Relaxed structures: amorphous Hf90Al10 oxynitride with 50% N

A learned potential made each cell by melting and quenching, and DFT then relaxed it at 0 K.

A cell of the glass, with its volume free (Al4Hf35N30O31), relaxed in r2SCAN+rVV10:
100
Lattice="10.8494 0 0 0 10.8494 0 0 0 10.8494" pbc="T T T"
N 5.26 10.587 0.03
O 9.805 1.3 0.342
Hf 8.611 2.95 0.332
N 1.264 3.516 0.465
Hf 8.883 6.24 0.526
Hf 0.987 7.552 0.632
Hf 0.571 0.035 0.708
Hf 3.474 9.746 0.712
O 7.749 10.142 0.718
N 4.829 2.813 0.803
O 4.805 7.967 0.766
O 2.525 6.25 1.162
Hf 6.127 1.259 1.253
O 9.631 4.395 1.526
O 7.389 7.603 1.457
N 1.585 9.263 1.668
N 10.038 7.536 1.83
N 7.37 2.841 2.074
Al 0.443 3.443 2.107
O 1.341 1.663 2.441
Hf 8.592 9.386 2.373
O 10.191 10.58 2.539
O 3.75 10.334 2.791
Hf 2.929 5.448 2.948
Al 8.601 3.829 3.019
O 5.154 1.431 3.116
Hf 5.588 3.614 3.099
O 1.02 4.706 3.247
N 5.072 5.676 3.181
Hf 6.746 6.886 3.211
O 3.508 3.501 3.326
N 10.004 2.823 3.575
N 7.401 10.624 3.627
Hf 3.102 1.584 3.681
Hf 2.176 9.08 3.658
N 8.232 5.476 3.8
Hf 9.964 6.96 3.819
O 5.601 8.41 3.755
Hf 10.831 1.018 3.92
N 2.584 7.014 4.166
N 8.44 8.212 4.166
Hf 5.413 10.384 4.289
O 1.767 0.085 4.549
O 0.44 8.5 4.577
N 6.318 3.537 4.992
O 1.546 2.58 5.055
Hf 0.049 3.975 5.107
Hf 4.389 7.362 5.144
N 3.712 9.261 5.272
N 10.79 5.987 5.415
Hf 8.336 9.883 5.354
N 4.152 1.287 5.543
O 9.998 0.289 5.613
Hf 7.403 5.043 5.89
Hf 1.358 7.374 6.128
O 6.526 9.537 6.114
N 6.078 6.65 6.243
N 9.07 3.904 6.415
Hf 2.898 10.746 6.42
Hf 5.386 2.702 6.552
O 3.879 4.115 6.783
N 3.285 6.911 6.98
Hf 2.162 3.019 7.092
Al 10.063 5.516 7.076
O 6.809 1.435 7.306
N 0.615 4.185 7.29
N 9.159 9.136 7.298
N 1.547 9.202 7.303
O 1.471 1.094 7.355
O 8.57 6.482 7.421
Hf 10.76 10.571 7.434
Hf 7.135 8.129 7.55
Hf 4.822 5.696 7.78
O 0.348 6.751 7.817
Hf 8.294 2.798 7.929
N 6.516 4.165 7.854
O 4.127 10.347 8.027
O 9.48 1.106 8.289
Hf 3.302 8.496 8.326
O 5.409 7.775 8.75
Hf 9.921 7.892 8.845
Hf 5.688 0.504 8.929
O 4.631 2.29 8.919
O 2.287 3.355 9.039
N 7.104 9.839 8.97
O 9.542 3.663 9.415
Hf 0.573 4.383 9.576
Hf 8.716 0.012 9.827
N 4.486 5.361 9.812
O 8.137 7.531 9.843
Hf 5.792 3.813 10.004
N 10.495 9.622 10.01
N 7.232 1.826 10.098
N 2.652 8.121 10.172
N 10.63 6.294 10.279
Hf 6.448 8.715 10.639
Hf 2.958 2.454 10.674
N 2.385 0.508 10.803
O 7.452 4.758 10.835
Al 3.808 6.735 10.808

A cell of the glass, with its volume free (Al4Hf34N30O29), relaxed in r2SCAN+rVV10:
97
Lattice="10.7228 0 0 0 10.7228 0 0 0 10.7228" pbc="T T T"
N 0.321 0.616 0.183
Hf 4.043 0.572 0.191
O 10.075 3.209 0.162
Hf 6.314 2.717 0.344
Hf 3.543 4.408 0.581
N 8.186 8.837 0.627
O 7.704 0.901 0.671
Hf 6.46 7.552 0.724
N 2.721 2.418 0.849
N 0.298 8.399 0.809
O 7.69 4.07 1.036
N 5.543 9.517 1.034
N 2.7 10.023 1.145
O 1.973 5.714 1.156
N 5.243 1.45 1.619
N 4.708 6.858 1.584
N 5.02 3.984 1.913
Hf 9.454 3.795 1.988
Hf 9.686 9.567 2.01
Hf 1.625 1.234 2.252
Hf 0.688 6.999 2.263
Hf 3.861 8.637 2.278
O 7.281 6.612 2.449
Hf 6.385 0.054 2.481
N 0.194 2.599 2.845
O 10.177 5.418 2.855
O 8.337 0.093 3.142
Al 4.736 2.551 3.097
Hf 5.572 5.607 3.077
N 0.333 10.634 3.207
N 2.127 7.884 3.414
N 9.928 8.076 3.391
N 3.153 1.626 3.71
O 8.81 3.255 3.94
N 4.928 9.718 3.854
O 6.075 1.598 4.018
Hf 8.517 6.614 4.121
Hf 9.654 1.262 4.153
O 4.55 3.83 4.523
Hf 0.235 4.085 4.472
N 4.674 6.762 4.614
Al 3.761 0.215 4.734
N 2.072 4.809 4.711
Hf 0.657 9.213 4.67
N 6.959 5.234 4.874
Hf 2.617 6.689 5.095
O 7.664 8.069 5.266
Hf 2.842 2.89 5.377
N 9.707 5.448 5.441
Hf 5.645 8.448 5.357
O 2.331 10.147 5.477
N 0.754 2.393 5.647
N 9.96 10.265 5.756
Hf 6.496 1.404 5.928
Hf 8.169 3.972 6.05
O 0.929 7.563 5.99
N 8.554 1.792 6.085
Hf 5.27 5.007 6.081
N 4.216 1.146 6.391
O 6.6 10.141 6.411
O 4.235 8.837 6.784
N 6.214 3.276 6.87
Hf 8.458 9.524 6.896
Hf 10.494 1.205 6.991
O 3.5 6.221 6.967
Hf 10.297 6.466 7.111
O 3.479 3.729 7.211
O 5.964 6.642 7.34
Hf 2.927 10.442 7.496
N 8.61 5.057 7.833
N 8.844 7.777 7.937
O 1.049 5.507 7.987
O 1.001 10.555 8.02
Al 2.755 5.042 8.115
Hf 4.709 2.319 8.249
Al 7.505 6.53 8.151
Hf 4.377 7.639 8.419
O 10.458 2.32 8.629
N 8.591 10.56 8.75
N 2.992 1.269 9.042
O 0.618 7.889 9.103
O 3.184 9.174 9.136
O 6.003 8.355 9.391
N 5.652 0.988 9.534
O 7.768 2.772 9.536
O 3.406 6.182 9.477
O 2.089 4.166 9.637
Hf 8.7 4.537 9.825
Hf 1.439 2.258 9.94
O 4.902 3.681 9.862
Hf 9.232 1.355 10.022
Hf 1.208 6.139 10.02
O 7.472 6.324 9.964
Hf 9.414 7.796 10.048
Hf 6.896 10.155 9.978
Hf 1.367 9.651 10.252
N 10.047 5.923 10.642

A cell of the glass, with its volume free (Al4Hf35N30O31), relaxed in r2SCAN+rVV10:
100
Lattice="10.82 0 0 0 10.82 0 0 0 10.82" pbc="T T T"
N 3.982 5.422 0.165
Hf 0.324 9.375 0.197
O 3.226 0.562 0.343
Hf 4.898 1.829 0.44
N 1.248 4.868 0.392
O 9.59 5.533 0.563
O 9.009 8.708 0.624
Hf 7.277 10.397 0.558
Al 2.806 4.063 0.762
Hf 7.793 4.391 0.954
N 7.25 6.417 1.047
Hf 5.171 6.862 1.079
N 0.906 7.483 1.175
N 3.701 8.401 1.311
N 8.642 0.917 1.481
N 6.15 3.288 1.502
O 6.377 8.831 1.699
N 5.86 0.579 1.82
O 3.498 2.928 1.881
O 1.237 10.025 1.933
Hf 0.188 5.72 2.099
Hf 8.064 7.817 2.54
Hf 7.256 1.866 2.693
Hf 2.103 8.253 2.743
N 8.482 3.825 2.81
O 4.652 5.821 2.787
Hf 4.827 9.893 2.856
Hf 4.871 3.77 3.034
N 0.778 3.999 3.128
N 9.498 6.522 3.443
Al 1.385 10.779 3.498
Hf 10.115 2.794 3.678
O 1.386 6.581 3.727
O 8.603 9.328 3.756
N 3.847 8.255 4.028
N 3.097 0.003 4.108
N 6.948 7.127 4.11
N 5.83 2.406 4.228
O 0.553 9.2 4.219
N 0.405 1.136 4.445
O 8.31 1.157 4.425
Hf 8.091 5.256 4.463
N 5.969 9.962 4.538
O 3.373 3.229 4.626
Hf 4.94 6.672 4.699
Hf 1.763 4.694 4.794
O 6.074 4.818 4.797
Hf 10.463 7.523 5.001
Hf 9.708 10.587 4.956
O 9.53 3.636 5.371
Hf 6.439 0.936 5.474
Hf 7.223 8.646 5.503
Hf 2.608 1.536 5.618
N 3.506 5.532 5.738
Hf 4.043 9.524 5.724
O 1.277 3.202 6.031
Hf 4.913 3.656 6.071
N 0.544 6.029 6.224
O 8.572 6.192 6.214
N 9.306 8.905 6.217
N 4.406 0.769 6.311
N 5.455 7.865 6.499
N 2.317 8.728 6.668
O 9.562 0.726 6.893
O 6.538 2.51 6.946
Hf 10.559 2.477 7.019
Hf 2.365 6.695 6.965
Al 9.854 5.609 7.245
N 6.852 10.509 7.198
O 1.38 0.925 7.353
O 3.62 2.975 7.517
N 5.605 4.998 7.753
O 9.346 3.973 7.9
Hf 8.674 9.981 8.017
Hf 1.411 9.734 8.097
Hf 5.429 0.898 8.241
Hf 6.062 7.02 8.275
Hf 7.121 3.761 8.457
N 2.503 5.799 8.717
O 3.288 10.795 8.673
O 0.699 2.962 8.81
O 7.732 8.133 8.763
O 10.133 6.207 8.93
O 10.416 9.203 8.947
Hf 3.981 4.389 8.961
Hf 1.989 1.455 9.501
N 5.797 2.702 9.53
O 7.504 5.514 9.458
O 8.448 0.306 9.708
O 4.974 7.728 9.777
N 2.01 8.762 9.826
Hf 10.598 4.424 9.872
N 5.667 10.75 10.054
O 3.143 2.958 10.218
Hf 8.669 7.039 10.225
N 0.399 0.64 10.402
Hf 3.896 9.639 10.376
O 9.103 3.117 10.504
Hf 2.335 6.756 10.545
Al 9.511 1.325 10.738

A cell of the glass, with its volume free (Al4Hf34N30O29), relaxed in r2SCAN+rVV10:
97
Lattice="10.7316 0 0 0 10.7316 0 0 0 10.7316" pbc="T T T"
Hf 3.322 7.338 0.07
N 2.01 0.714 0.236
Hf 6.889 6.403 0.172
N 1.153 7.487 0.627
Hf 8.852 3.672 0.705
O 2.587 4.531 0.653
N 8.745 7.484 0.87
Hf 0.165 0.623 1.045
N 7.539 1.948 1.049
Hf 5.753 3.089 1.123
N 7.243 4.696 1.537
N 10.404 4.829 1.454
N 3.45 9.262 1.657
O 10.287 2.321 1.885
N 6.002 7.334 1.859
Hf 3.225 0.581 2.005
O 3.368 6.67 2.073
Al 3.155 4.896 2.244
N 5.066 1.465 2.272
Hf 7.685 8.508 2.271
Hf 1.697 8.412 2.384
O 0.807 10.272 2.628
N 8.6 10.323 2.646
N 4.774 4.169 2.746
Hf 9.732 6.235 2.825
O 2.495 2.428 2.977
Hf 7.02 0.848 3.124
Hf 4.569 8.234 3.063
Hf 6.289 5.562 3.153
Hf 0.56 3.374 3.344
O 1.913 5.011 3.545
O 0.139 7.684 3.653
N 8.061 7.149 3.779
N 6.071 9.469 3.964
O 3.389 0.275 4.107
Hf 4.282 2.513 4.14
N 9.848 4.647 4.123
Hf 9.882 0.074 4.156
N 2.729 8.057 4.181
O 8.522 1.591 4.37
O 5.042 6.617 4.495
O 0.524 1.603 4.635
O 6.686 4.614 4.911
N 6.005 1.378 5.067
Hf 3.088 6.137 5.059
Al 1.124 8.093 5.086
O 3.572 4.152 5.337
Hf 7.41 8.433 5.425
Hf 4.857 10.416 5.501
Hf 8.58 4.845 5.631
O 0.531 9.68 5.57
N 8.75 9.997 5.79
Hf 2.018 0.485 5.852
N 3.605 1.775 6.236
Al 5.776 5.623 6.24
Hf 7.78 1.215 6.333
N 1.546 6.862 6.332
N 7.313 6.66 6.515
Al 2.662 3.307 6.594
O 0.968 3.755 6.694
N 3.175 9.723 6.704
N 8.708 3.148 6.886
O 9.713 5.901 6.921
O 6.145 9.506 6.852
N 4.222 6.394 6.992
N 5.777 4.199 7.497
Hf 10.271 9.93 7.481
N 1.067 0.875 7.721
Hf 2.924 7.873 7.672
Hf 0.755 5.58 7.759
O 9.171 0.757 7.955
Hf 4.816 2.162 8.026
Hf 10.463 2.508 8.018
N 6.777 1.475 8.283
O 3.17 3.488 8.269
Hf 8.359 6.726 8.294
O 9.148 8.574 8.431
Hf 7.377 3.518 8.511
O 1.072 8.993 8.65
Hf 4.252 5.101 8.761
O 4.3 0.497 8.948
Hf 5.655 9.466 8.909
N 2.41 6.255 9.112
Hf 2.382 10.577 9.136
O 0.456 4.015 9.206
O 6.701 7.647 9.216
O 10.394 6.498 9.286
N 3.806 8.756 9.413
O 9.136 2.557 9.695
N 8.028 5.11 9.661
O 5.284 3.269 9.905
Hf 8.046 0.737 10.055
Hf 10.226 8.291 10.321
O 4.89 6.03 10.432
O 6.677 10.092 10.454
N 9.798 10.356 10.452
Hf 0.941 5.344 10.703

A cell of the glass, with its volume free (Al3Hf34N29O29), relaxed in r2SCAN+rVV10:
95
Lattice="10.727 0 0 0 10.727 0 0 0 10.727" pbc="T T T"
Hf 6.319 8.418 0.043
Hf 5.631 4.008 0.625
O 2.795 0.379 0.845
N 4.53 7.386 0.811
O 1.273 3.822 0.943
N 5.426 10.068 0.853
Hf 8.584 6.234 1.018
N 1.178 8.779 1.03
Hf 3.435 9.111 1.103
O 9.18 10.45 1.061
O 3.724 4.793 1.193
Hf 0.388 0.034 1.256
Hf 2.78 2.448 1.38
N 4.96 2.272 1.682
N 7.29 7.811 1.745
O 9.592 4.572 1.799
N 6.891 5.022 1.869
O 9.76 7.45 2.215
N 1.071 1.638 2.404
Hf 8.582 9.276 2.544
Al 3.035 5.252 2.729
O 1.449 5.952 2.771
Hf 0.844 7.885 2.934
Hf 0.443 3.728 3.02
Hf 6.055 6.684 3.046
O 2.824 8.816 3.106
O 2.684 3.588 3.207
O 10.604 9.848 3.181
Hf 5.971 1.305 3.279
Hf 8.241 4.095 3.383
O 7.346 10.539 3.719
N 9.441 2.32 3.821
O 4.115 6.116 3.786
Hf 0.223 0.996 4.21
O 5.433 8.378 4.176
N 6.911 2.747 4.326
O 8.387 8.222 4.304
N 9.959 4.876 4.515
N 7.232 5.657 4.535
N 4.572 0.808 4.651
Hf 3.666 9.538 4.812
Hf 3.116 2.371 5.046
O 0.281 7.699 4.99
O 2.026 0.127 5.062
N 1.106 2.743 5.051
O 4.48 3.926 5.08
Hf 9.047 6.586 5.319
Hf 6.939 9.066 5.399
Al 3.778 5.515 5.452
Hf 8.373 1.66 5.648
Hf 6.342 4.239 5.861
N 9.943 0.16 5.981
Hf 0.298 4.178 6.246
N 2.162 5.365 6.235
O 5.095 9.618 6.38
N 2.638 8.627 6.484
O 7.334 10.715 6.528
O 5.062 5.887 6.597
Hf 1.193 7.069 6.632
Hf 0.902 10.024 6.652
Hf 5.294 0.998 6.882
N 6.756 2.453 6.927
O 9.506 2.875 6.93
N 7.945 7.961 6.889
N 3.704 2.326 7.019
N 10.174 6.026 7.086
N 7.512 4.992 7.694
O 1.408 0.788 7.809
Hf 8.719 9.798 7.921
N 10.647 8.73 8.12
Hf 4.053 9.009 8.069
Hf 5.897 6.02 8.433
Hf 8.806 6.782 8.446
Hf 3.192 3.627 8.457
N 1.131 3.666 8.454
O 8.75 1.019 8.621
Hf 10.574 1.956 8.568
Hf 7.795 3.081 8.593
N 4.619 0.186 8.695
O 5.421 7.908 8.881
Hf 2.551 0.531 9.47
N 4.577 4.956 9.476
O 7.981 8.874 9.501
N 2.675 9.139 9.59
O 9.553 3.411 9.695
O 2.001 6.217 9.916
Hf 0.884 7.965 9.931
N 3.439 2.353 10.047
O 7.29 6.357 10.02
N 6.561 2.655 10.129
Hf 0.363 4.661 10.143
O 0.609 0.978 10.189
N 10.035 6.484 10.177
Hf 5.27 1.137 10.552
Al 3.636 6.062 10.636

A cell of the glass, with its volume free (Al4Hf35N30O31), relaxed in r2SCAN+rVV10:
100
Lattice="10.7875 0 0 0 10.7875 0 0 0 10.7875" pbc="T T T"
N 2.515 2.923 0.027
Hf 9.48 1.959 0.082
N 4.15 6.974 0.099
Hf 9.085 7.154 0.094
N 7.707 8.814 0.144
N 5.015 9.594 0.078
N 7.709 0.727 0.219
N 5.297 4.053 0.395
Hf 0.917 4.365 0.393
O 7.229 6.374 0.639
Al 2.796 1.352 0.967
O 7.824 3.392 1.071
N 10.088 5.498 1.144
Hf 3.563 8.479 1.445
Hf 4.091 5.431 1.454
Hf 6.641 10.17 1.482
N 10.578 2.771 1.612
O 10.159 8.063 1.599
Hf 0.413 9.787 1.669
N 2.069 5.308 1.912
O 4.291 1.501 1.993
Hf 5.859 2.866 2.07
N 1.946 0.413 2.363
Hf 9.118 4.023 2.498
O 1.747 8.326 2.508
Hf 0.429 6.575 2.619
N 4.84 9.561 2.73
O 4.377 7.014 2.754
O 6.766 1.116 2.928
N 4.61 4.206 3.102
N 10.046 10.629 3.058
O 7.432 9.087 3.188
Hf 0.312 1.611 3.331
O 7.151 3.689 3.514
Hf 3.625 0.114 3.589
O 10.068 5.21 3.871
N 7.02 6.347 3.934
Hf 5.787 8.035 3.949
Hf 2.745 4.663 3.983
N 9.446 2.643 4.082
O 1.402 3.284 4.098
O 10.121 7.685 4.253
Hf 9.082 9.49 4.349
O 1.692 6.294 4.446
Hf 7.618 1.875 4.574
Hf 5.862 4.805 4.792
Hf 8.673 6.263 5.076
O 3.457 1.302 5.232
N 2.782 9.382 5.185
Hf 1.114 8.121 5.316
O 0.56 1.365 5.491
O 5.542 9.358 5.55
N 8.142 0.109 5.552
Hf 10.705 3.624 5.551
O 6.081 2.693 5.669
N 3.782 4.408 5.796
O 5.128 6.818 5.783
N 10.741 9.64 6.114
Hf 1.991 0.138 6.387
N 7.294 5.024 6.384
N 10.021 5.341 6.526
N 8.186 7.871 6.536
Hf 4.325 2.54 6.622
O 9.332 2.592 6.736
Hf 4.005 8.426 6.785
Hf 9.74 0.563 6.88
Hf 6.958 9.836 6.981
O 1.105 7.165 7.052
O 1.259 3.555 7.195
Hf 6.541 6.68 7.331
Hf 2.633 5.097 7.437
O 5.659 0.543 7.694
O 3.103 1.275 7.738
Hf 8.686 4.306 7.716
Hf 9.9 7.25 7.747
N 2.761 9.556 7.998
O 0.657 0.686 8.122
O 3.481 6.841 8.066
N 5.685 8.57 8.184
N 3.663 3.664 8.388
N 8.35 10.744 8.358
Hf 1.732 2.386 8.85
N 8.715 6.001 9.016
O 5.999 5.924 9.079
Hf 6.929 1.337 9.247
N 7.857 3.081 9.224
Hf 4.21 10.559 9.16
Hf 1.017 9.764 9.338
N 10.113 8.491 9.385
O 1.696 5.551 9.596
O 10.735 3.077 9.663
Al 2.732 7.002 9.71
O 4.974 1.595 9.918
Al 8.862 9.974 10.026
Al 4.192 3.185 10.051
Hf 5.975 7.824 10.182
O 2.501 0.353 10.251
Hf 7.085 4.707 10.351
O 2.009 8.45 10.576
N 10.47 0.042 10.746
